Relaxed point defects in SnGe3O8 (Immm)

Each is one defect in a periodic cell, named by the atoms that it adds and removes. Nearby atoms may have rearranged, and its site needn't be the most stable one. Unless it was free, the lattice is the bulk crystal's, which may come from another functional.

Al in place of one Ge atom (AlGe23O64Sn8, charge -1), relaxed in r2SCAN:
96
Lattice="5.9144 6.3218 -6.4235 5.9144 6.3218 6.4235 5.9144 -6.3218 -6.4235" pbc="T T T"
Sn 11.827 -0.001 -12.845
Ge 10.365 0.031 -9.637
O 10.454 1.887 -9.635
O 13.201 1.886 -9.636
O 8.865 -0.005 -8.412
O 8.863 -3.161 -7.619
O 8.871 3.161 -7.616
O 11.827 3.161 -7.617
O 14.783 3.161 -7.616
Ge 7.391 -3.162 -6.417
O 7.487 -1.263 -6.428
O 10.253 -1.268 -6.422
Sn 5.913 0 -6.421
Ge 8.869 -0.001 -6.424
O 7.486 1.267 -6.426
O 10.252 1.26 -6.421
Ge 7.411 3.16 -6.424
Ge 10.349 3.16 -6.432
Ge 13.306 3.16 -6.432
O 7.486 5.054 -6.425
O 10.252 5.06 -6.42
O 13.402 5.06 -6.419
O 16.168 5.054 -6.426
O 5.913 -3.162 -5.231
O 8.868 -3.162 -5.233
O 5.912 3.16 -5.206
O 8.876 3.16 -5.23
O 11.827 3.16 -5.18
O 14.778 3.16 -5.23
O 5.913 0.017 -4.412
O 8.875 0.004 -4.437
O 5.913 6.305 -4.412
O 8.875 6.318 -4.437
O 11.827 6.327 -4.409
O 14.78 6.317 -4.437
Sn 2.991 -3.161 -3.213
Al 5.913 -3.162 -3.214
Sn 8.835 -3.161 -3.213
O 4.54 -1.888 -3.213
O 7.286 -1.888 -3.214
Ge 4.45 -0.033 -3.213
Ge 7.376 -0.032 -3.213
Ge 10.361 -0.005 -3.212
O 4.527 1.89 -3.212
O 7.298 1.89 -3.212
O 10.441 1.891 -3.211
O 13.212 1.891 -3.213
Sn 2.958 3.16 -3.213
Ge 5.912 3.16 -3.213
Sn 8.866 3.16 -3.213
Ge 11.827 3.16 -3.213
O 4.527 4.43 -3.213
O 7.297 4.431 -3.214
O 10.441 4.429 -3.213
O 13.212 4.429 -3.214
Ge 10.361 6.325 -3.213
Ge 13.293 6.326 -3.213
Ge 7.376 6.353 -3.213
O 10.436 8.222 -3.212
O 13.219 8.222 -3.213
O 2.951 0.003 -1.988
O 5.913 0.016 -2.013
O 8.874 0.003 -1.988
O 5.913 6.304 -2.013
O 8.874 6.316 -1.988
O 11.827 6.326 -2.017
O 5.913 3.161 -1.219
O 8.877 3.161 -1.195
O 11.827 3.161 -1.246
O 11.827 9.483 -1.221
Ge 2.955 -0.001 -0.001
Sn 5.912 -0.001 -0.004
Ge 8.87 -0.001 -0.001
O 1.573 1.261 -0.005
O 4.339 1.267 0
O 7.486 1.266 0.001
O 10.252 1.261 -0.006
Ge 4.414 3.16 -0.002
Ge 7.411 3.16 -0.001
Ge 10.349 3.16 0.007
O 7.486 5.054 0.002
O 10.252 5.06 -0.004
Sn 5.913 6.321 -0.004
Ge 8.87 6.321 0
O 7.488 7.583 0.003
O 10.253 7.588 -0.004
Ge 10.328 9.482 -0.001
O 5.912 3.16 1.219
O 8.872 3.159 1.191
O 5.912 6.316 2.015
O 8.866 6.326 1.987
Ge 5.913 3.16 3.211
O 4.521 4.421 3.211
O 7.305 4.42 3.21
Ge 7.379 6.317 3.211
O 5.913 6.316 4.407

Al in place of one Ge atom (AlGe23O64Sn8, charge +1), loosely relaxed in r2SCAN:
96
Lattice="5.9144 6.3218 -6.4235 5.9144 6.3218 6.4235 5.9144 -6.3218 -6.4235" pbc="T T T"
Ge 10.368 -0.006 -9.653
O 10.454 1.846 -9.746
Sn 8.878 -3.135 -9.579
O 13.227 1.862 -9.595
Sn 14.772 3.156 -9.613
O 8.853 -0.009 -8.429
O 11.303 3.624 -8.106
O 8.87 -3.155 -7.593
O 8.769 3.148 -7.631
O 10.255 1.304 -6.505
Ge 10.216 3.212 -6.478
O 13.405 5.039 -6.461
Ge 7.425 -3.147 -6.397
O 7.492 -1.265 -6.419
O 10.258 -1.248 -6.427
Sn 5.913 -0.013 -6.405
Ge 8.871 0.014 -6.436
Sn 11.832 0.021 -6.426
O 7.471 1.261 -6.393
Ge 7.369 3.167 -6.405
O 7.488 5.068 -6.425
O 10.208 5.094 -6.383
O 16.173 5.056 -6.443
Sn 5.916 6.319 -6.424
Sn 11.822 6.32 -6.407
Ge 8.859 6.357 -6.373
Ge 13.489 3.173 -6.281
O 11.828 3.161 -5.528
O 5.903 -3.14 -5.255
O 5.916 3.176 -5.186
O 8.844 3.161 -5.233
O 5.855 -0.085 -4.37
O 8.89 0.011 -4.447
O 5.932 6.283 -4.41
O 8.875 6.321 -4.414
O 11.818 6.306 -4.404
O 14.769 6.275 -4.447
Al 5.981 -3.296 -3.448
O 7.293 -1.922 -3.254
O 10.474 1.889 -3.269
O 13.219 1.899 -3.291
O 10.46 4.388 -3.253
O 13.186 4.394 -3.278
Ge 7.385 -0.06 -3.218
Ge 10.375 -0.018 -3.222
O 4.541 1.94 -3.197
O 7.289 1.872 -3.241
Sn 8.872 3.125 -3.218
Ge 5.938 3.181 -3.181
O 4.544 4.432 -3.175
O 7.323 4.419 -3.19
Ge 7.387 6.321 -3.199
Ge 10.367 6.311 -3.203
Ge 13.279 6.298 -3.219
O 10.441 8.213 -3.19
O 13.174 8.181 -3.227
Sn 14.775 9.361 -3.208
Ge 4.457 0.113 -3.141
Ge 11.829 3.137 -3.082
O 4.64 -2.024 -2.844
O 2.959 0.04 -1.972
O 5.926 0.043 -1.994
O 8.88 0.011 -1.999
O 5.917 6.324 -2.013
O 8.89 6.297 -1.98
O 11.829 6.28 -2.009
O 8.873 3.14 -1.194
O 11.844 3.143 -1.219
O 5.926 3.165 -1.203
O 8.886 9.475 -1.161
O 11.827 9.475 -1.219
Ge 8.876 0.004 -0.011
O 1.564 1.285 0.024
O 4.345 1.286 0.01
O 7.492 1.266 0.033
O 10.259 1.266 0.004
Ge 4.433 3.176 0.026
Ge 7.412 3.168 0.012
Ge 10.332 3.151 -0.012
O 10.265 5.04 -0.029
O 7.495 5.069 0.005
Ge 8.891 6.303 -0.024
O 7.513 7.609 0.004
O 10.262 7.583 0.025
Ge 10.386 9.484 0.003
O 2.97 3.166 1.212
O 5.923 3.177 1.234
O 8.897 3.207 1.214
O 8.973 9.499 1.262
O 8.926 6.246 2.03
O 5.931 6.29 2.009
Ge 5.906 3.159 3.209
O 4.53 4.421 3.236
O 7.328 4.392 3.224
Ge 7.393 6.288 3.212
O 5.93 6.339 4.399

Al in place of one Ge atom (AlGe23O64Sn8, atomic moments summing to 0.9 μB), relaxed in r2SCAN:
96
Lattice="5.9144 6.3218 -6.4235 5.9144 6.3218 6.4235 5.9144 -6.3218 -6.4235" pbc="T T T"
Ge 10.365 -0.001 -9.637
O 10.442 1.891 -9.63
O 13.211 1.894 -9.628
O 8.872 0 -8.419
O 8.873 3.161 -7.62
O 11.828 3.161 -7.648
Sn 5.927 -6.304 -6.424
Al 7.416 -3.161 -6.423
O 7.503 -1.269 -6.423
O 10.257 -1.264 -6.424
Sn 5.927 -0.019 -6.424
Ge 8.862 -0.01 -6.423
Sn 11.829 0.003 -6.423
O 7.487 1.272 -6.423
O 10.25 1.262 -6.424
Ge 7.408 3.16 -6.424
Ge 10.341 3.161 -6.423
Ge 13.319 3.16 -6.423
O 7.487 5.049 -6.423
O 10.25 5.06 -6.424
O 13.406 5.055 -6.423
O 16.18 5.059 -6.424
Sn 11.83 6.319 -6.423
Ge 14.791 6.319 -6.424
O 5.907 -3.161 -5.199
O 5.915 3.16 -5.2
O 8.873 3.161 -5.228
O 11.828 3.16 -5.199
O 5.917 -0.002 -4.405
O 8.872 0.001 -4.428
O 5.917 6.323 -4.405
O 8.872 6.321 -4.428
O 11.828 6.325 -4.408
O 14.787 6.321 -4.435
Ge 5.911 -3.161 -3.265
O 4.527 -1.892 -3.207
O 7.297 -1.894 -3.205
Ge 4.451 0 -3.213
Ge 7.379 -0.003 -3.21
Ge 10.365 -0.001 -3.21
O 4.534 1.893 -3.22
O 7.299 1.893 -3.212
O 10.442 1.891 -3.216
O 13.211 1.894 -3.219
Sn 2.958 3.16 -3.195
Ge 5.916 3.16 -3.208
Sn 8.871 3.161 -3.211
Ge 11.825 3.161 -3.159
O 4.535 4.428 -3.22
O 7.299 4.429 -3.212
O 10.442 4.43 -3.217
O 13.211 4.428 -3.219
Ge 7.38 6.324 -3.21
Ge 10.365 6.322 -3.21
Ge 13.293 6.319 -3.214
O 10.449 8.215 -3.202
O 13.213 8.215 -3.212
O 2.957 -0.001 -1.996
O 5.914 0.003 -2.016
O 8.872 -0.002 -1.988
O 5.914 6.319 -2.016
O 8.872 6.322 -1.988
O 11.831 6.32 -2.018
O 2.963 3.16 -1.195
O 5.915 3.161 -1.222
O 8.873 3.161 -1.195
O 11.822 3.161 -1.224
O 8.873 9.482 -1.2
O 11.83 9.483 -1.223
Ge 2.948 0.01 0
O 1.588 1.268 0
O 4.343 1.263 0
O 7.49 1.263 0
O 10.254 1.264 0
Ge 4.4 3.161 0
Ge 7.409 3.16 0
Ge 10.355 3.161 -0.001
O 7.49 5.058 0.001
O 10.254 5.057 0
Ge 8.877 6.324 0
O 7.491 7.587 0
O 10.266 7.584 0
Ge 10.336 9.482 0
O 2.963 3.161 1.195
O 5.915 3.16 1.222
O 8.873 3.161 1.195
O 8.873 9.482 1.2
O 5.914 6.319 2.016
O 8.873 6.323 1.988
Sn 2.958 3.16 3.195
Ge 5.916 3.16 3.208
Sn 8.87 3.16 3.211
O 4.535 4.428 3.221
O 7.299 4.429 3.211
Ge 7.379 6.324 3.21
O 5.916 6.323 4.405
